Relaxed point defects in Ru7TaTi6 (R-3)

Each is one defect in a periodic cell, named by the atoms that it adds and removes. Nearby atoms may have rearranged, and its site needn't be the most stable one. Unless it was free, the lattice is the bulk crystal's, which may come from another functional.

One Ti vacancy (Ru28Ta4Ti23), relaxed in r2SCAN:
55
Lattice="5.7611 -3.3262 -7.118 0 6.6523 -7.118 5.7611 3.3262 7.118" pbc="T T T"
Ru 5.767 3.304 -11.573
Ru 6.586 0.946 -9.784
Ru 3.27 3.788 -9.784
Ru 7.431 5.226 -9.785
Ta 5.736 3.395 -8.947
Ru 4.118 1.428 -8.001
Ru 8.227 2.844 -8.004
Ru 4.935 5.707 -7.982
Ta 5.765 -3.321 -7.114
Ti 6.579 0.944 -7.112
Ti 3.287 3.802 -7.114
Ti 7.417 5.243 -7.116
Ru 4.935 -0.944 -6.246
Ru 5.756 3.322 -6.236
Ru 9.864 4.748 -6.228
Ru 2.474 6.182 -6.228
Ti 4.937 5.713 -5.362
Ti 7.342 -1.403 -5.282
Ti 4.134 1.343 -5.291
Ti 8.231 2.833 -5.342
Ti 0.821 4.277 -5.326
Ti 9.091 7.188 -5.282
Ru 6.602 0.957 -4.461
Ru 3.287 3.804 -4.459
Ru 7.409 5.228 -4.46
Ti 9.031 0.475 -3.553
Ti 1.668 1.9 -3.551
Ta 5.759 3.31 -3.562
Ti 9.868 4.756 -3.566
Ti 2.471 6.181 -3.568
Ti 6.599 7.593 -3.554
Ru 4.103 1.438 -2.657
Ru 8.238 2.851 -2.66
Ru 4.937 5.706 -2.667
Ti 2.552 -0.493 -1.834
Ti 6.534 0.879 -1.828
Ti 10.698 2.39 -1.768
Ti 3.286 3.791 -1.779
Ti 7.428 5.243 -1.777
Ti 4.091 8.072 -1.791
Ru 9.042 0.477 -0.891
Ru 1.651 1.9 -0.89
Ru 5.772 3.324 -0.888
Ru 6.583 7.603 -0.891
Ti 4.099 1.416 -0.009
Ti 8.245 2.837 -0.004
Ti 4.936 5.712 -0.006
Ru 6.594 0.942 0.882
Ru 3.288 3.794 0.882
Ru 7.419 5.236 0.885
Ta 5.778 3.323 1.784
Ru 4.115 1.42 2.666
Ru 8.221 2.852 2.67
Ru 4.937 5.707 2.673
Ru 5.76 3.326 4.456

One Ta vacancy (Ru28Ta3Ti24), relaxed in r2SCAN:
55
Lattice="5.7611 -3.3262 -7.118 0 6.6523 -7.118 5.7611 3.3262 7.118" pbc="T T T"
Ru 5.761 3.326 -11.557
Ru 6.58 0.939 -9.798
Ru 3.284 3.81 -9.798
Ru 7.419 5.229 -9.798
Ta 5.761 3.326 -8.924
Ru 4.11 1.425 -8.014
Ru 8.233 2.847 -8.014
Ru 4.94 5.707 -8.014
Ti 6.581 0.92 -7.114
Ti 3.267 3.819 -7.114
Ti 7.435 5.24 -7.114
Ru 4.932 -0.928 -6.219
Ru 5.761 3.326 -6.231
Ru 9.86 4.735 -6.219
Ru 2.491 6.172 -6.219
Ti 7.357 -1.487 -5.395
Ti 4.111 1.398 -5.354
Ti 8.256 2.862 -5.354
Ti 0.795 4.351 -5.395
Ti 4.916 5.719 -5.354
Ti 9.131 7.115 -5.395
Ru 6.597 0.944 -4.45
Ru 3.28 3.793 -4.45
Ru 7.406 5.242 -4.45
Ti 4.931 -0.943 -3.575
Ta 5.761 3.326 -3.559
Ti 9.873 4.742 -3.575
Ti 2.479 6.18 -3.575
Ti 9.043 0.473 -3.543
Ti 1.649 1.91 -3.543
Ti 6.591 7.595 -3.543
Ru 4.116 1.411 -2.668
Ru 8.242 2.859 -2.668
Ru 4.925 5.709 -2.668
Ti 6.606 0.933 -1.764
Ti 3.266 3.791 -1.764
Ti 7.411 5.255 -1.764
Ti 2.391 -0.463 -1.723
Ti 10.727 2.302 -1.723
Ti 4.165 8.139 -1.723
Ru 9.031 0.481 -0.899
Ru 1.662 1.917 -0.899
Ru 5.761 3.326 -0.887
Ru 6.59 7.581 -0.899
Ti 4.087 1.412 -0.004
Ti 8.255 2.833 -0.004
Ti 4.941 5.733 -0.004
Ru 6.582 0.946 0.896
Ru 3.289 3.805 0.896
Ru 7.412 5.228 0.896
Ta 5.761 3.326 1.806
Ru 4.104 1.423 2.68
Ru 8.238 2.842 2.68
Ru 4.942 5.713 2.68
Ru 5.761 3.326 4.439

One Ru vacancy (Ru27Ta4Ti24), relaxed in r2SCAN:
55
Lattice="5.7611 -3.3262 -7.118 0 6.6523 -7.118 5.7611 3.3262 7.118" pbc="T T T"
Ta 5.761 3.326 -14.146
Ru 6.585 0.935 -9.785
Ru 3.279 3.808 -9.785
Ru 7.42 5.235 -9.785
Ta 5.761 3.326 -8.987
Ru 4.108 1.431 -8.012
Ru 8.229 2.842 -8.012
Ru 4.947 5.706 -8.012
Ti 6.586 0.942 -7.117
Ti 3.284 3.803 -7.117
Ti 7.413 5.233 -7.117
Ru 5.761 3.326 -6.254
Ru 4.937 -0.935 -6.231
Ru 9.864 4.743 -6.231
Ru 2.482 6.171 -6.231
Ti 7.376 -1.466 -5.305
Ti 4.105 1.42 -5.347
Ti 8.24 2.845 -5.347
Ti 0.804 4.323 -5.305
Ti 4.938 5.713 -5.347
Ti 9.103 7.121 -5.305
Ru 6.588 0.946 -4.455
Ru 3.286 3.8 -4.455
Ru 7.409 5.232 -4.455
Ti 4.957 -0.997 -3.592
Ti 9.044 0.481 -3.551
Ti 1.656 1.906 -3.551
Ta 5.761 3.326 -3.565
Ti 9.907 4.792 -3.592
Ti 2.419 6.184 -3.592
Ti 6.584 7.592 -3.551
Ru 4.118 1.41 -2.67
Ru 8.242 2.861 -2.67
Ru 4.923 5.707 -2.67
Ti 2.477 -0.477 -1.78
Ti 6.587 0.937 -1.775
Ti 10.697 2.384 -1.78
Ti 3.279 3.806 -1.775
Ti 7.417 5.236 -1.775
Ti 4.109 8.072 -1.78
Ru 9.054 0.484 -0.885
Ru 1.653 1.895 -0.885
Ru 5.761 3.326 -0.89
Ru 6.576 7.599 -0.885
Ti 4.105 1.417 -0.005
Ti 8.243 2.846 -0.005
Ti 4.936 5.715 -0.005
Ru 6.599 0.945 0.89
Ru 3.28 3.791 0.89
Ru 7.404 5.243 0.89
Ta 5.761 3.326 1.786
Ru 4.114 1.42 2.675
Ru 8.236 2.852 2.675
Ru 4.934 5.706 2.675
Ru 5.761 3.326 4.475
